Relaxed structures from a DFT study of Ni on C's site in SiC (P63mc)

They can include metastable forms and reference structures, such as a clean host or a free molecule. Learned potentials proposed many of the starting structures, and made any amorphous part.

A periodic cell (C47NiSi48, net moment 2 μB), relaxed in DD-RSH-CAM:
96
Lattice="0 0 10.0772 9.2335 5.3309 0 0 10.6619 0" pbc="T T T"
Si 0.003 5.333 0.003
Si 3.079 5.339 0.002
Si 4.621 7.996 0.003
Si 6.16 10.654 0.002
Si 4.621 13.328 0.002
Ni 9.104 5.322 1.808
C 1.585 2.721 1.886
C 0 5.333 1.892
C 6.097 5.333 1.889
C 3.066 5.358 1.887
C 1.523 8.019 1.887
C 4.62 7.994 1.891
C 7.708 7.976 1.89
C 6.154 10.63 1.887
C 3.115 10.674 1.885
C 4.618 13.327 1.89
C 7.658 13.251 1.888
Si 3.087 1.785 2.525
Si 4.581 4.443 2.522
Si 1.548 4.478 2.519
Si 3.077 7.12 2.519
Si 6.159 7.098 2.53
Si 4.631 9.762 2.518
Si 7.7 9.77 2.521
Si 6.131 12.396 2.522
Si 9.224 12.441 2.527
Si 0.078 1.908 2.611
Si 1.628 9.786 2.58
Si 7.482 14.958 2.625
C 3.076 1.778 4.42
C 4.6 4.441 4.414
C 1.539 4.457 4.412
C 3.081 7.108 4.41
C 6.16 7.102 4.423
C 1.56 9.767 4.449
C 4.621 9.767 4.41
C 7.693 9.78 4.413
C 6.144 12.423 4.414
C 9.228 12.445 4.42
C 0.007 1.817 4.472
C 7.645 15.074 4.482
Si 4.616 2.665 5.04
Si 0 5.335 5.04
Si 3.074 5.337 5.043
Si 9.224 5.331 5.005
Si 1.546 7.989 5.041
Si 4.619 7.995 5.04
Si 3.095 10.662 5.045
Si 6.153 10.655 5.044
Si 1.553 2.689 5.055
Si 6.127 5.326 5.061
Si 7.689 8.014 5.051
Si 7.675 13.302 5.061
C 1.551 2.685 6.925
C 0.001 5.332 6.929
C 3.079 5.334 6.931
C 6.139 5.332 6.933
C 1.55 7.987 6.917
C 4.619 7.996 6.929
C 7.692 8.009 6.926
C 0.003 10.662 6.909
C 3.098 10.659 6.919
C 6.157 10.658 6.931
C 4.621 13.328 6.928
C 7.686 13.308 6.931
Si 1.566 0.903 7.509
Si 7.68 6.229 7.518
Si 0.002 8.861 7.51
Si 0.005 3.556 7.558
Si 3.089 3.561 7.566
Si 1.541 6.218 7.562
Si 4.612 6.224 7.569
Si 3.082 8.885 7.555
Si 6.155 8.884 7.566
Si 7.696 11.54 7.569
Si 4.626 11.554 7.563
Si 6.158 14.215 7.56
C 7.671 6.238 9.398
C 0.006 8.839 9.385
C 1.591 11.578 9.382
C 0.009 3.555 9.455
C 3.089 3.564 9.457
C 1.542 6.222 9.456
C 4.619 6.222 9.459
C 3.084 8.888 9.453
C 6.162 8.881 9.458
C 7.697 11.544 9.459
C 4.63 11.551 9.456
C 6.162 14.216 9.456
Si 0.025 10.658 9.798
Si 1.55 2.671 10.071
Si 6.161 5.328 10.075
Si 1.541 8.003 10.07
Si 7.707 7.992 10.073
Si 3.087 10.665 10.069
Si 7.696 13.326 10.075

A periodic cell (C47NiSi48, charge -1, net moment 3 μB), relaxed in DD-RSH-CAM:
96
Lattice="0 0 10.0772 9.2335 5.3309 0 0 10.6619 0" pbc="T T T"
Si 0.001 5.324 0.002
Si 3.08 5.323 0.001
Si 4.617 7.99 0.002
Si 6.155 10.655 0.002
Si 4.617 13.319 0.003
Si 7.697 13.32 -0.001
C 1.57 2.712 1.885
C 0.001 5.328 1.889
C 3.077 5.322 1.884
C 6.088 5.327 1.883
C 1.575 7.924 1.885
C 4.622 7.987 1.888
C 7.655 8.052 1.883
Ni 0.006 10.657 1.897
C 3.142 10.653 1.885
C 6.155 10.654 1.884
C 4.61 13.316 1.889
C 7.664 13.262 1.885
Si 4.588 4.427 2.515
Si 1.548 4.461 2.515
Si 3.102 7.074 2.516
Si 6.16 7.097 2.519
Si 4.646 9.76 2.514
Si 7.684 9.798 2.517
Si 3.069 12.426 2.52
Si 6.135 12.41 2.515
Si 9.232 12.437 2.519
Si 9.226 7.278 2.573
Si 1.69 9.671 2.573
Si 7.546 15.012 2.568
C 1.541 4.448 4.411
C 4.604 4.429 4.411
C -0.001 7.109 4.418
C 3.09 7.09 4.412
C 6.162 7.096 4.417
C 4.63 9.76 4.41
C 7.692 9.78 4.413
C 3.07 12.425 4.418
C 6.144 12.422 4.41
C 9.232 7.149 4.459
C 1.579 9.739 4.459
C 7.653 15.072 4.455
Si 1.541 2.677 5.046
Si 0.001 5.329 5.035
Si 3.079 5.323 5.041
Si 6.139 5.316 5.045
Si 1.556 7.975 5.048
Si 4.623 7.986 5.035
Si 7.692 8.009 5.047
Si 3.095 10.645 5.046
Si 0 10.654 4.978
Si 6.155 10.655 5.04
Si 4.612 13.317 5.034
Si 7.679 13.308 5.046
C 1.547 2.672 6.923
C 0 5.324 6.925
C 3.08 5.322 6.929
C 6.141 5.323 6.922
C 1.547 7.973 6.924
C 4.617 7.989 6.925
C 7.687 8.005 6.923
C 0.001 10.653 6.898
C 3.092 10.652 6.923
C 6.154 10.655 6.929
C 4.618 13.319 6.924
C 7.686 13.305 6.923
Si 7.684 6.221 7.52
Si 0 8.862 7.521
Si 1.552 11.551 7.522
Si 0.002 3.547 7.556
Si 3.084 3.548 7.564
Si 1.54 6.205 7.563
Si 4.615 6.215 7.563
Si 3.078 8.876 7.556
Si 6.152 8.88 7.563
Si 4.62 11.545 7.564
Si 7.696 11.537 7.564
Si 6.157 14.209 7.556
C 7.663 6.233 9.393
C 0.002 8.837 9.393
C 1.573 11.562 9.396
C 0.002 3.547 9.452
C 3.084 3.55 9.453
C 1.542 6.206 9.452
C 4.614 6.216 9.452
C 3.077 8.877 9.452
C 6.152 8.883 9.452
C 4.622 11.545 9.453
C 7.695 11.537 9.453
C 6.158 14.209 9.451
Si 9.232 15.983 9.902
Si 1.54 2.655 10.076
Si 6.158 5.325 10.074
Si 1.537 7.988 10.076
Si 7.694 7.989 10.074
Si 3.076 10.655 10.076

A periodic cell (C47NiSi48, charge -1, atomic moments summing to 0.5 μB), relaxed in r2SCAN:
96
Lattice="0 0 10.0772 9.2335 5.3309 0 0 10.6619 0" pbc="T T T"
Si 1.514 2.645 0.024
Si 3.07 5.322 0.007
Si 1.522 7.989 0.004
Si 4.605 7.988 0.008
Si 7.689 7.973 0.012
Si 3.045 10.647 0.017
Si 6.137 10.653 0.007
Si 9.222 10.652 0.007
Si 4.607 13.319 0.01
Ni 0.185 0.161 1.762
C 1.57 2.726 1.907
C 4.615 2.666 1.893
C 0.002 5.336 1.894
C 3.097 5.34 1.889
C 6.144 5.343 1.869
C 1.57 7.942 1.901
C 4.624 8 1.894
C 7.665 8.06 1.906
C 3.11 10.662 1.902
C 6.152 10.678 1.889
C 7.696 13.304 1.871
Si 7.728 15.113 2.434
Si 3.062 1.776 2.536
Si 4.624 4.439 2.511
Si 1.558 4.475 2.525
Si 0.006 7.108 2.514
Si 3.104 7.087 2.518
Si 6.168 7.113 2.519
Si 4.64 9.777 2.522
Si 7.681 9.806 2.522
Si 6.152 12.447 2.51
Si 1.646 9.681 2.639
Si 0 1.972 2.685
C 3.067 1.776 4.433
C 4.62 4.44 4.403
C 1.551 4.461 4.423
C 0.009 7.111 4.412
C 3.099 7.1 4.414
C 6.168 7.116 4.416
C 4.63 9.778 4.419
C 7.692 9.798 4.418
C 6.15 12.444 4.403
C 7.707 15.109 4.369
C 9.232 7.195 4.537
C 1.594 9.737 4.501
Si 0.02 0.019 4.986
Si 4.615 2.668 5.037
Si 0.005 5.34 5.041
Si 3.092 5.333 5.043
Si 6.169 5.328 5.006
Si 4.628 8 5.04
Si 6.159 10.675 5.042
Si 7.695 13.337 5.005
Si 1.548 2.699 5.086
Si 1.566 7.973 5.059
Si 7.686 8.039 5.076
Si 3.098 10.657 5.069
C 4.61 2.662 6.929
C 3.077 5.322 6.932
C 6.139 5.32 6.888
C 1.551 7.965 6.922
C 4.613 7.996 6.931
C 7.673 8.02 6.937
C 3.08 10.66 6.947
C 6.143 10.663 6.932
C 9.231 10.658 6.931
C 7.676 13.312 6.884
C 9.222 15.982 6.9
C 1.544 2.673 6.96
Si 7.661 6.229 7.498
Si 6.154 14.213 7.541
Si 9.227 14.172 7.488
Si 1.53 0.883 7.555
Si 3.08 3.552 7.581
Si 1.537 6.207 7.572
Si 4.614 6.216 7.552
Si 3.071 8.879 7.564
Si 6.144 8.888 7.576
Si 9.226 8.883 7.571
Si 7.687 11.544 7.552
Si 4.611 11.552 7.575
C 7.615 6.235 9.348
C 9.213 14.108 9.332
C 4.596 6.215 9.445
C 7.677 11.526 9.445
C 6.149 14.207 9.442
C 3.067 3.542 9.47
C 1.533 6.204 9.462
C 3.064 8.876 9.46
C 6.143 8.879 9.466
C 9.222 8.874 9.466
C 1.509 11.53 9.454
C 4.598 11.544 9.465
Si 9.098 15.88 9.849
Si 6.138 5.33 10.061
Si 7.686 13.3 10.06
